Relaxed structures: I41/amd Sn(100) on P6/mmm LaCu2(10-11)

5 cells of Sn(100) on 4 of LaCu2(10-11), with [010] along [11-2-3]; the film is strained by +1.3% and −2.8% in the plane and +0.8% along its normal. The learned potential PET-MAD placed the film on the substrate, for up to three pairs of terminations. DFT then relaxed up to 6 Å on each side of the interface, with the rest of the substrate held and the rest of the film rigid, and the same atoms of each slab alone.

The interface (Cu40La20Sn40), relaxed in r2SCAN+rVV10:
100
Lattice="-2.1417 5.3449 0 -14.9916 -5.3449 0 0 0 35.84" pbc="T T F"
Cu -12.857 -3.041 6.828
Cu -8.574 -3.041 6.828
Cu -6.432 2.304 6.828
Cu -2.149 2.304 6.828
La -14.997 -5.213 6.95
La -12.855 0.132 6.95
La -8.572 0.132 6.95
La -4.289 0.132 6.95
Cu -14.999 -2.09 7.447
Cu -10.716 -2.09 7.447
Cu -6.432 -2.09 7.447
Cu -4.291 3.255 7.447
Cu -14.99 -0.136 9.034
Cu -10.707 -0.136 9.034
Cu -6.423 -0.136 9.034
Cu -2.14 -0.136 9.034
La -12.85 -2.408 9.666
La -8.567 -2.408 9.666
La -6.425 2.937 9.666
La -2.142 2.937 9.666
Cu -14.99 -4.62 9.966
Cu -12.848 0.725 9.966
Cu -8.565 0.725 9.966
Cu -4.282 0.725 9.966
Cu -14.992 -2.906 11.789
Cu -10.708 -2.906 11.789
Cu -8.567 2.439 11.789
Cu -4.283 2.439 11.789
La -14.992 0.196 12.234
La -10.708 0.196 12.234
La -6.425 0.196 12.234
La -2.142 0.196 12.234
Cu -12.85 -2.047 12.679
Cu -8.567 -2.047 12.679
Cu -6.425 3.297 12.679
Cu -2.142 3.297 12.679
Cu -8.564 -0.257 14.395
Cu -12.846 -0.245 14.397
Cu -4.278 -0.245 14.395
Cu -2.14 5.092 14.391
La -14.973 -2.482 14.905
La -8.544 2.861 14.904
La -10.721 -2.518 14.967
La -4.293 2.825 14.969
Cu -10.711 0.686 15.255
Cu -2.145 0.686 15.26
Cu -14.986 0.627 15.352
Cu -6.416 0.622 15.354
Cu -8.571 -2.99 17.118
Cu -2.14 2.347 17.134
Cu -12.826 -3.094 17.237
Cu -6.402 2.238 17.238
La -8.657 0.1 17.433
La -0.085 0.097 17.421
La -12.763 -0.061 17.465
La -4.192 -0.075 17.466
Cu -6.411 -2.046 18.044
Cu -14.979 -2.04 18.056
Cu -10.68 -2.418 18.318
Cu -4.261 2.932 18.304
Sn -10.224 2.296 19.809
Sn -1.618 2.276 19.84
Sn -13.101 -2.402 19.939
Sn -6.678 2.93 19.934
Sn -10.328 -0.723 20.238
Sn -6.973 -0.156 20.154
Sn -15.571 -0.134 20.176
Sn -3.869 4.608 20.234
Sn -12.86 1.101 20.455
Sn -4.288 1.113 20.45
Sn -1.019 2.282 22.935
Sn -13.065 -1.977 23.002
Sn -10.049 2.162 22.953
Sn -7.056 3.115 22.989
Sn -10.003 -0.922 23.105
Sn -16.089 -0.029 23.075
Sn -6.976 0.044 23.079
Sn -4.12 4.278 23.098
Sn -13.149 1.12 23.234
Sn -3.947 1.252 23.23
Sn -13.537 -2.163 26.055
Sn -10.539 -1.094 26.055
Sn -7.541 -0.025 26.055
Sn -15.542 0.137 26.06
Sn -4.543 1.044 26.055
Sn -12.544 1.206 26.06
Sn -1.544 2.113 26.055
Sn -9.546 2.275 26.06
Sn -6.547 3.344 26.06
Sn -3.549 4.413 26.06
Sn -13.046 -2.023 29.003
Sn -10.048 -0.954 29.003
Sn -16.028 0.014 29.009
Sn -7.05 0.115 29.003
Sn -13.03 1.083 29.009
Sn -4.051 1.184 29.003
Sn -10.031 2.152 29.009
Sn -1.053 2.253 29.003
Sn -7.033 3.221 29.009
Sn -4.035 4.29 29.009

The strained slab of I41/amd Sn(100) alone (Sn40), relaxed in r2SCAN+rVV10:
40
Lattice="-2.1417 5.3449 0 -14.9916 -5.3449 0 0 0 22.4" pbc="T T F"
Sn -13.329 -2.095 6.781
Sn -10.331 -1.026 6.781
Sn -7.332 0.043 6.781
Sn -15.728 0.09 6.788
Sn -4.335 1.112 6.781
Sn -12.729 1.159 6.788
Sn -9.731 2.228 6.788
Sn -1.336 2.181 6.781
Sn -6.733 3.297 6.788
Sn -3.735 4.366 6.788
Sn -13.111 -2.043 9.701
Sn -10.113 -0.974 9.701
Sn -15.948 0.036 9.707
Sn -7.114 0.094 9.701
Sn -12.95 1.105 9.707
Sn -4.116 1.163 9.701
Sn -9.952 2.174 9.707
Sn -1.118 2.232 9.701
Sn -6.953 3.243 9.707
Sn -3.955 4.312 9.707
Sn -13.525 -2.158 12.675
Sn -10.527 -1.089 12.675
Sn -7.528 -0.02 12.675
Sn -15.53 0.143 12.679
Sn -4.53 1.049 12.675
Sn -12.531 1.212 12.679
Sn -1.532 2.118 12.675
Sn -9.533 2.281 12.679
Sn -6.535 3.35 12.679
Sn -3.537 4.418 12.679
Sn -13.034 -2.017 15.622
Sn -10.036 -0.948 15.622
Sn -16.015 0.019 15.628
Sn -7.037 0.121 15.622
Sn -13.017 1.088 15.628
Sn -4.039 1.19 15.622
Sn -10.019 2.157 15.628
Sn -1.04 2.259 15.622
Sn -7.02 3.226 15.628
Sn -4.022 4.295 15.628
